Relaxed structures from a DFT study of Mo on S's site in free-standing monolayer MoS2 (2H) under 2% biaxial tension

They can include metastable forms and reference structures, such as a clean host or a free molecule. Learned potentials proposed many of the starting structures, and made any amorphous part.

A slab (Mo37S71, charge +1, net moment 1 μB), relaxed in rev-vdW-DF2:
108
Lattice="19.4005 0 0 -9.7003 16.8013 0 0 0 19" pbc="T T F"
S -0.002 1.868 7.774
S 3.316 1.837 7.858
S 16.177 1.882 7.945
S -1.624 4.651 7.945
S 1.604 4.748 7.866
S -8.017 15.812 7.859
S -4.803 15.841 7.943
S 8.007 15.839 7.866
S 6.481 1.886 7.982
S 9.707 1.877 8.003
S 12.94 1.879 7.994
S 4.863 4.67 7.965
S 8.092 4.671 8.002
S 11.321 4.67 8.008
S 14.549 4.668 7.992
S -3.241 7.455 7.994
S -0.013 7.496 7.963
S 3.241 7.478 7.975
S 6.473 7.468 7.997
S 9.705 7.465 8.007
S 12.933 7.462 8.008
S -4.855 10.257 8.003
S -1.625 10.271 7.991
S 1.615 10.274 7.987
S 4.853 10.266 7.994
S 8.086 10.262 7.997
S 11.318 10.258 8.002
S -6.477 13.047 7.983
S -3.231 13.056 7.987
S -0.003 13.069 7.991
S 3.227 13.065 7.987
S 6.461 13.056 7.975
S 9.705 13.056 7.966
S -1.605 15.872 7.987
S 1.61 15.873 7.991
S 4.819 15.865 7.963
Mo 0.022 -0.001 9.288
Mo 1.629 2.782 9.287
Mo -6.453 16.794 9.434
Mo 6.466 0.006 9.519
Mo 9.701 0.005 9.544
Mo 12.934 0.005 9.532
Mo 16.163 0.017 9.472
Mo -1.523 2.746 9.458
Mo 4.826 2.802 9.502
Mo 8.083 2.806 9.548
Mo 14.58 2.802 9.529
Mo -3.22 5.574 9.529
Mo -0.017 5.595 9.472
Mo 3.222 5.583 9.489
Mo 6.463 5.598 9.54
Mo -1.621 8.398 9.532
Mo 1.613 8.397 9.522
Mo 4.849 8.396 9.54
Mo -3.238 11.198 9.544
Mo -0.004 11.201 9.538
Mo 3.233 11.201 9.538
Mo 6.47 11.204 9.54
Mo 9.701 11.206 9.541
Mo 12.929 11.199 9.549
Mo -4.855 13.999 9.519
Mo -1.621 14.004 9.537
Mo 1.615 14.004 9.538
Mo 4.851 14.006 9.522
Mo 8.093 14.02 9.489
Mo 11.303 14.022 9.503
Mo 11.327 2.804 9.552
Mo 9.703 5.601 9.557
Mo 12.941 5.596 9.554
Mo 8.086 8.4 9.551
Mo 11.318 8.398 9.557
Mo 14.552 8.39 9.552
S 3.09 1.821 11.026
S 16.268 1.856 11.038
S -1.557 4.585 11.038
S 1.548 4.56 10.966
S -4.87 15.88 11.037
S -8.116 16.016 11.026
S 8.141 15.98 10.966
S 6.434 1.873 11.068
S 9.703 1.869 11.096
S 12.964 1.867 11.086
S 4.82 4.658 11.059
S 8.076 4.668 11.099
S 11.324 4.665 11.105
S 14.574 4.653 11.089
S -3.219 7.441 11.086
S -0.002 7.442 11.053
S 3.218 7.435 11.063
S 6.46 7.463 11.092
S 9.699 7.468 11.105
S 12.939 7.462 11.105
S -4.851 10.264 11.096
S -1.617 10.262 11.087
S 1.615 10.259 11.081
S 4.849 10.268 11.087
S 8.084 10.275 11.092
S 11.312 10.273 11.099
S -6.489 13.093 11.068
S -3.244 13.074 11.082
S -0.003 13.07 11.085
S 3.24 13.073 11.081
S 6.487 13.097 11.063
S 9.693 13.099 11.059
S -1.627 15.875 11.082
S 1.621 15.872 11.087
S 4.871 15.882 11.053
Mo 0.536 1.56 11.226

A slab (Mo37S71, net moment 2 μB), relaxed in rev-vdW-DF2:
108
Lattice="19.4005 0 0 -9.7003 16.8013 0 0 0 19" pbc="T T F"
S 0 1.881 7.76
S -8.016 15.837 7.841
S 8.017 15.837 7.841
S 3.276 1.86 7.867
S 6.481 1.874 7.94
S 12.919 1.874 7.939
S 16.123 1.86 7.866
S -1.616 4.692 7.886
S 1.616 4.692 7.887
S 4.856 4.675 7.942
S 14.545 4.676 7.942
S 0 7.485 7.937
S -6.467 13.056 7.948
S 6.467 13.057 7.949
S 9.7 13.071 7.941
S -4.804 15.847 7.91
S 4.804 15.847 7.91
S -1.604 15.863 7.945
S 1.604 15.863 7.945
S 9.7 1.872 7.956
S 8.086 4.675 7.964
S 11.314 4.675 7.964
S -3.238 7.465 7.957
S 3.239 7.465 7.957
S 6.47 7.472 7.97
S 9.7 7.474 7.974
S 12.931 7.472 7.97
S -4.853 10.263 7.968
S -1.619 10.265 7.959
S 1.619 10.265 7.959
S 4.854 10.263 7.968
S 8.085 10.27 7.97
S 11.315 10.27 7.97
S -3.226 13.055 7.951
S 0 13.06 7.954
S 3.226 13.055 7.951
Mo 0 0.026 9.279
Mo 3.26 0.006 9.417
Mo 16.141 0.006 9.417
Mo -1.591 2.759 9.358
Mo 1.59 2.759 9.358
Mo 6.476 0 9.481
Mo 9.7 0 9.499
Mo 12.925 0 9.481
Mo 4.843 2.799 9.468
Mo 8.082 2.802 9.503
Mo 11.318 2.802 9.503
Mo 14.557 2.799 9.468
Mo -3.221 5.579 9.481
Mo 0 5.593 9.452
Mo 3.221 5.579 9.481
Mo 6.463 5.6 9.508
Mo 9.7 5.604 9.517
Mo 12.937 5.6 9.508
Mo -4.847 8.395 9.515
Mo -1.616 8.394 9.5
Mo 1.616 8.394 9.5
Mo 4.847 8.395 9.515
Mo 8.084 8.406 9.521
Mo 11.317 8.406 9.521
Mo -6.468 11.207 9.513
Mo -3.233 11.198 9.509
Mo 0 11.196 9.506
Mo 3.233 11.198 9.509
Mo 6.469 11.207 9.513
Mo 9.7 11.216 9.511
Mo -8.085 14.03 9.468
Mo -4.846 14.002 9.485
Mo -1.615 13.999 9.499
Mo 1.615 13.999 9.499
Mo 4.846 14.002 9.485
Mo 8.085 14.03 9.468
S 3.15 1.851 10.972
S 6.447 1.865 11.032
S 9.7 1.865 11.05
S 12.954 1.865 11.032
S 16.25 1.851 10.972
S -1.557 4.567 10.984
S 1.557 4.567 10.984
S 4.83 4.649 11.035
S 14.571 4.649 11.034
S -3.219 7.437 11.046
S 0 7.439 11.03
S 3.22 7.437 11.046
S -6.479 13.102 11.036
S -3.237 13.073 11.046
S 0 13.067 11.049
S 3.237 13.073 11.046
S 6.48 13.102 11.036
S 9.701 13.115 11.028
S -4.858 15.881 11.007
S -1.62 15.87 11.042
S 1.62 15.87 11.042
S 4.859 15.882 11.007
S -8.119 16.009 10.95
S 8.12 16.011 10.95
S 8.078 4.663 11.057
S 11.323 4.663 11.057
S 6.462 7.463 11.063
S 9.7 7.469 11.068
S 12.939 7.463 11.063
S -4.849 10.269 11.06
S -1.615 10.258 11.053
S 1.615 10.258 11.053
S 4.849 10.269 11.06
S 8.086 10.282 11.063
S 11.315 10.282 11.063
Mo -0.003 1.628 11.24

A slab (Mo37S71, charge -1, net moment 3 μB), relaxed in rev-vdW-DF2:
108
Lattice="19.4005 0 0 -9.7003 16.8013 0 0 0 19" pbc="T T F"
S 3.27 1.845 7.804
S 16.131 1.846 7.802
S 0 1.867 7.76
S -1.617 4.71 7.803
S 1.616 4.709 7.804
S -8.047 15.846 7.805
S 8.048 15.847 7.803
S 6.473 1.866 7.873
S 9.7 1.866 7.884
S 12.927 1.866 7.871
S 4.849 4.667 7.868
S 8.082 4.665 7.884
S 11.317 4.666 7.883
S 14.55 4.668 7.865
S -3.236 7.474 7.872
S 0 7.497 7.855
S 3.235 7.473 7.874
S 6.464 7.468 7.884
S 9.699 7.468 7.886
S 12.935 7.468 7.883
S -4.85 10.268 7.884
S -1.617 10.275 7.878
S 1.618 10.275 7.878
S 4.849 10.268 7.885
S 8.082 10.269 7.885
S 11.318 10.27 7.884
S -6.462 13.062 7.873
S -3.227 13.063 7.878
S 0 13.067 7.88
S 3.228 13.063 7.878
S 6.463 13.063 7.873
S 9.7 13.068 7.868
S -4.824 15.852 7.855
S -1.61 15.865 7.878
S 1.61 15.865 7.877
S 4.825 15.853 7.854
Mo 0 0.004 9.293
Mo -1.614 2.799 9.292
Mo 1.612 2.797 9.292
Mo 4.838 2.793 9.401
Mo 8.08 2.797 9.429
Mo 11.32 2.797 9.427
Mo 14.562 2.794 9.398
Mo -3.222 5.594 9.399
Mo -0.001 5.608 9.373
Mo 3.221 5.593 9.402
Mo 6.46 5.597 9.425
Mo 9.7 5.598 9.431
Mo 12.939 5.597 9.424
Mo -4.846 8.4 9.428
Mo -1.616 8.405 9.417
Mo 1.615 8.405 9.418
Mo 4.845 8.4 9.43
Mo 8.081 8.402 9.432
Mo 11.318 8.402 9.431
Mo -6.466 11.205 9.429
Mo -3.231 11.202 9.429
Mo 0 11.203 9.428
Mo 3.231 11.202 9.43
Mo 6.465 11.205 9.43
Mo 9.7 11.208 9.426
Mo -8.083 14.015 9.401
Mo -4.846 14 9.418
Mo -1.615 14 9.428
Mo 1.615 14 9.427
Mo 4.846 14.001 9.417
Mo 8.083 14.015 9.401
Mo -6.459 16.797 9.373
Mo -3.23 16.798 9.417
Mo 0 16.799 9.429
Mo 3.231 16.798 9.416
Mo 6.46 16.798 9.372
S 3.132 1.857 10.911
S 16.267 1.859 10.91
S -1.56 4.585 10.911
S 1.557 4.583 10.911
S -0.001 7.452 10.949
S -4.863 15.875 10.95
S 4.864 15.876 10.948
S -8.125 15.96 10.912
S 8.126 15.961 10.911
S 6.444 1.864 10.964
S 9.701 1.865 10.975
S 12.957 1.865 10.962
S 4.827 4.654 10.957
S 8.076 4.664 10.975
S 11.324 4.664 10.974
S 14.573 4.654 10.954
S -3.221 7.449 10.963
S 3.219 7.449 10.965
S 6.461 7.463 10.975
S 9.7 7.467 10.977
S 12.939 7.463 10.974
S -4.848 10.268 10.976
S -1.615 10.264 10.973
S 1.615 10.264 10.974
S 4.848 10.269 10.977
S 8.084 10.275 10.976
S 11.316 10.275 10.975
S -6.476 13.088 10.965
S -3.235 13.07 10.973
S 0 13.068 10.976
S 3.236 13.071 10.973
S 6.476 13.089 10.964
S 9.7 13.095 10.957
S -1.62 15.868 10.973
S 1.621 15.869 10.972
Mo -0.005 1.868 11.24
